Relaxed structures: Pnma TiSi(001) on Pmn21 Cu2CdSiS4(010)

2 cells of TiSi(001) on 1 of Cu2CdSiS4(010), with [100] along [001]; the film is strained by +4.5% and −4.2% in the plane and −0.1% along its normal. The learned potential PET-MAD placed the film on the substrate, for up to three pairs of terminations. DFT then relaxed up to 6 Å on each side of the interface, with the rest of the substrate held and the rest of the film rigid, and the same atoms of each slab alone.

The interface (8 Cd, 16 Cu, 32 S, 28 Si and 20 Ti atoms), relaxed in r2SCAN+rVV10:
104
Lattice="6.2235 0 0 0 7.5793 0 0 0 50.4" pbc="T T F"
S 0.816 1.709 6.852
S 0.82 5.879 6.85
Cu 2.896 1.845 7.592
Cu 2.897 5.731 7.597
S 4.141 7.578 7.601
Si 0.065 0.003 7.871
Cd 0.116 3.796 8.105
S 3.764 3.788 8.261
S 0.582 0.005 9.979
Cd 3.135 0.001 10.01
Si 3.155 3.791 10.317
S 1.025 3.792 10.487
Cu 0.011 1.859 11.168
Cu 0.01 5.728 11.166
S 3.961 2.068 11.298
S 3.96 5.515 11.296
S 0.84 1.698 13.319
S 0.84 5.881 13.319
Cu 3.109 1.911 13.428
Cu 3.109 5.668 13.428
S 4.133 0 14.159
Si 0.042 0 14.344
Cd 0.018 3.79 14.532
S 3.707 3.79 14.603
S 0.595 0 16.413
Cd 3.13 0 16.483
Si 3.154 3.79 16.672
S 1.022 3.79 16.857
Cu 6.221 1.879 17.588
Cu 6.221 5.7 17.588
S 3.952 2.091 17.697
S 3.952 5.488 17.697
S 0.84 1.698 19.733
S 0.84 5.881 19.733
Cu 3.109 1.911 19.843
Cu 3.109 5.668 19.843
S 4.133 0 20.573
Si 0.042 0 20.759
Cd 0.018 3.79 20.947
S 3.707 3.79 21.018
S 0.595 0 22.828
Cd 3.13 0 22.898
Si 3.154 3.79 23.086
S 1.022 3.79 23.272
Cu 6.221 1.879 24.002
Cu 6.221 5.7 24.002
S 3.952 2.091 24.112
S 3.952 5.488 24.112
S 0.857 1.676 26.121
S 0.856 5.902 26.121
Cu 3.122 1.904 26.259
Cu 3.122 5.675 26.259
S 4.128 0 27.02
Si 0.049 -0.001 27.193
Cd 0.061 3.789 27.256
S 3.75 3.79 27.421
S 0.579 0.001 29.256
Cd 3.1 0.004 29.348
Si 3.214 3.792 29.489
S 1.064 3.791 29.572
S 4.041 2.088 30.543
S 4.04 5.498 30.542
Cu 0.211 1.981 31.023
Cu 0.211 5.608 31.021
Si 0.83 0.006 32.47
Ti 2.538 1.915 32.581
Si 0.831 3.795 32.624
Ti 2.538 5.674 32.581
Si 3.985 0.005 33.536
Si 3.986 3.795 33.621
Ti 5.792 1.886 33.742
Ti 5.792 5.705 33.742
Ti 1.676 0.006 34.997
Si 3.453 1.892 35.05
Ti 1.698 3.796 35.064
Si 3.454 5.699 35.05
Ti 4.795 0.006 36.17
Si 0.327 1.898 36.164
Ti 4.795 3.796 36.192
Si 0.327 5.693 36.164
Ti 2.649 1.902 37.512
Ti 2.649 5.689 37.512
Si 0.885 0.005 37.565
Si 0.885 3.795 37.565
Si 3.998 0.005 38.649
Si 3.998 3.795 38.649
Ti 5.752 1.906 38.702
Ti 5.752 5.695 38.702
Ti 1.698 0.008 40.012
Si 3.45 1.902 40.035
Ti 1.698 3.797 40.012
Si 3.45 5.692 40.035
Ti 4.825 0.007 41.146
Si 0.353 1.904 41.136
Ti 4.825 3.796 41.146
Si 0.353 5.693 41.136
Ti 2.672 1.905 42.464
Ti 2.672 5.694 42.464
Si 0.921 0.011 42.669
Si 0.921 3.801 42.669
Ti 5.583 1.907 43.519
Ti 5.583 5.697 43.519
Si 3.95 0.012 43.607
Si 3.95 3.802 43.607

The strained slab of Pnma TiSi(001) alone (20 Si and 20 Ti atoms), relaxed in r2SCAN+rVV10:
40
Lattice="6.2235 0 0 0 7.5793 0 0 0 24" pbc="T T F"
Si 0.838 0.007 6.46
Ti 2.459 1.902 6.54
Si 0.838 3.797 6.46
Ti 2.459 5.692 6.54
Si 3.986 0.007 7.406
Si 3.986 3.796 7.406
Ti 5.798 1.902 7.639
Ti 5.798 5.692 7.639
Ti 1.709 0.006 8.942
Si 3.464 1.901 8.944
Ti 1.709 3.796 8.942
Si 3.464 5.691 8.944
Ti 4.809 0.006 10.051
Si 0.336 1.901 10.06
Ti 4.809 3.796 10.051
Si 0.336 5.691 10.06
Ti 2.657 1.901 11.403
Ti 2.657 5.691 11.403
Si 0.892 0.006 11.458
Si 0.892 3.796 11.458
Si 4.004 0.006 12.541
Si 4.004 3.796 12.541
Ti 5.759 1.906 12.595
Ti 5.759 5.696 12.595
Ti 1.704 0.008 13.904
Si 3.457 1.903 13.927
Ti 1.704 3.798 13.904
Si 3.457 5.692 13.927
Ti 4.832 0.007 15.038
Si 0.36 1.904 15.028
Ti 4.832 3.797 15.038
Si 0.36 5.694 15.028
Ti 2.678 1.905 16.357
Ti 2.678 5.695 16.357
Si 0.928 0.012 16.561
Si 0.928 3.801 16.561
Ti 5.59 1.907 17.412
Ti 5.59 5.697 17.412
Si 3.957 0.013 17.499
Si 3.957 3.802 17.499
